Relaxed structures from a DFT study of these cases, among others:
- a top Al atom (originally bonded to 3 O and 3 F) carrying 1 Cl (the surface has 1 F fewer) on fluorinated α-Al2O3(0001), with 15.3 F per nm²
- the reaction Al* + 3 F* + 2 HCl(g) → Al vacancy + AlFCl2(g) + 2 HF(g) at a top Al atom (originally bonded to 3 O and 3 F) on fluorinated α-Al2O3(0001), with 15.3 F per nm²
- the reaction Al* + 3 F* → Al vacancy + AlF3(g) at a top Al atom (originally bonded to 3 O and 3 F) on fluorinated α-Al2O3(0001), with 15.3 F per nm²
- the reaction AlCl2* + F* → Al vacancy + AlFCl2(g) at a top Al atom (originally bonded to 3 O and 3 F) on fluorinated α-Al2O3(0001), with 15.3 F per nm²
- the reaction AlCl* + F* + HCl(g) → AlCl2* + HF(g) at a top Al atom (originally bonded to 3 O and 3 F) on fluorinated α-Al2O3(0001), with 15.3 F per nm²
- a top Al atom (originally bonded to 3 O and 3 F) carrying 2 Cl (the surface has 2 F fewer) on fluorinated α-Al2O3(0001), with 15.3 F per nm²
- the reaction Al* + 3 F* + 2 SiCl4(g) → Al vacancy + AlFCl2(g) + 2 SiFCl3(g) at a top Al atom (originally bonded to 3 O and 3 F) on fluorinated α-Al2O3(0001), with 15.3 F per nm²
- the reaction AlCl* + F* + SiCl4(g) → AlCl2* + SiFCl3(g) at a top Al atom (originally bonded to 3 O and 3 F) on fluorinated α-Al2O3(0001), with 15.3 F per nm²

They can include metastable forms and reference structures, such as a clean host or a free molecule. Learned potentials proposed many of the starting structures, and made any amorphous part.

A slab (42 Al, 2 Cl, 40 F and 42 O atoms), relaxed in r2SCAN+rVV10 with the first 28 atoms held:
126
Lattice="12.5758 0 0 -6.2879 10.891 0 0 0 25" pbc="T T F"
F 10.91 0.639 6
F 1.387 1.123 6.001
F 3.873 1.349 6.001
F 6.419 2.195 6.001
F 9.472 2.679 6
F -0.618 2.905 6
F 1.928 3.751 6
F 4.981 4.235 6
F 7.466 4.461 6
F -2.563 5.307 6
F 0.489 5.791 6
F 2.975 6.017 6
F 5.521 6.863 6
F -4.002 7.347 6
F -1.516 7.573 6
F 1.03 8.419 6.001
F 4.082 8.903 6
F 6.568 9.129 6
F -3.462 9.975 6
F -0.409 10.459 6
F 2.077 10.684 6
Al 5.391 1.038 6.824
Al 0.899 2.593 6.824
Al 8.984 4.149 6.824
Al 4.492 5.705 6.824
Al 0.001 7.261 6.824
Al -4.491 8.817 6.824
Al 3.594 10.373 6.824
Al 6.287 3.631 7.148
Al 0.901 9.854 7.149
Al 2.695 0.518 7.156
Al 10.783 2.073 7.158
Al 1.795 5.185 7.153
Al -2.694 6.743 7.15
Al 5.39 8.3 7.155
O 4.281 0.075 8.061
O 6.781 0.561 8.057
O 9.613 0.925 8.071
O -0.208 1.624 8.094
O 2.279 2.101 8.078
O 5.111 2.48 8.06
O 7.871 3.191 8.06
O 10.372 3.667 8.063
O 0.62 4.029 8.067
O 3.378 4.739 8.064
O 5.877 5.222 8.061
O 8.701 5.595 8.061
O -1.108 6.3 8.055
O 1.389 6.779 8.06
O 4.213 7.146 8.06
O 6.973 7.861 8.067
O -3.104 8.338 8.064
O -0.273 8.701 8.054
O 2.484 9.415 8.059
O 4.983 9.898 8.082
O -4.767 10.262 8.083
Al 8.087 1.56 8.871
Al 3.591 3.106 8.879
Al -0.898 4.672 8.872
Al 7.18 6.228 8.876
Al 2.694 7.783 8.872
Al -1.787 9.332 8.87
Al -6.283 10.882 8.92
Al 5.392 1.034 9.415
Al 8.979 4.16 9.416
Al 4.483 5.702 9.417
Al 0.004 7.258 9.414
Al -4.486 8.825 9.435
Al 3.6 10.379 9.436
Al 0.891 2.574 9.454
O 8.36 0.117 10.232
O 3.875 1.677 10.227
O 6.685 2.043 10.232
O 9.173 2.522 10.222
O 4.7 4.077 10.237
O 7.462 4.785 10.236
O -2.286 5.172 10.209
O 0.211 5.625 10.227
O 2.961 6.327 10.23
O 5.796 6.698 10.225
O 8.295 7.195 10.247
O -1.514 7.892 10.22
O 1.31 8.258 10.226
O 3.798 8.728 10.221
O -3.165 9.819 10.247
O -0.66 10.283 10.206
O 11.191 0.503 10.303
O 1.12 0.935 10.33
O -0.634 3.222 10.26
O 2.197 3.586 10.252
O 6.556 9.442 10.258
Al 0.912 9.85 11.144
Al 2.755 0.519 11.181
Al 10.722 2.113 11.174
Al 6.282 3.638 11.154
Al 1.786 5.187 11.159
Al -2.69 6.75 11.15
Al 5.366 8.266 11.15
Al 8.043 1.559 11.462
Al 3.599 3.126 11.473
Al -0.914 4.684 11.462
Al 7.189 6.219 11.472
Al 2.684 7.771 11.464
Al -1.756 9.33 11.458
Al 6.261 10.841 11.553
F -2.08 3.622 12.241
F -2.107 10.862 12.244
F 7.035 0.391 12.293
F 9.537 1.26 12.306
F 2.621 1.952 12.327
F 5.111 2.809 12.305
F 7.584 3.03 12.3
F 0.594 4.385 12.313
F 3.096 4.587 12.31
F 6.154 5.068 12.302
F 8.706 5.924 12.305
F -1.375 6.152 12.292
F 1.647 6.629 12.299
F 4.186 7.411 12.287
F 6.651 7.653 12.317
F -2.756 8.169 12.312
F -0.246 8.996 12.285
F 2.224 9.251 12.291
F 5.131 9.68 12.27
Cl -0.396 1.633 12.92
Cl -4.652 10.221 12.868

A molecule (1 Al, 2 Cl and 1 F atoms), relaxed in r2SCAN+rVV10:
4
pbc="F F F"
Al -0.034 0 -0.086
F -0.638 0.005 -1.601
Cl 0.242 -1.803 0.876
Cl 0.43 1.797 0.812

A molecule (2 Al, 4 Cl and 2 F atoms), relaxed in r2SCAN+rVV10:
8
pbc="F F F"
Al 1.371 0.039 0.098
F 0.079 0.134 -1.155
Cl 2.402 -1.743 -0.039
Cl 2.268 1.878 0.372
Al -1.371 -0.039 -0.098
F -0.079 -0.134 1.155
Cl -2.402 1.743 0.039
Cl -2.269 -1.878 -0.373
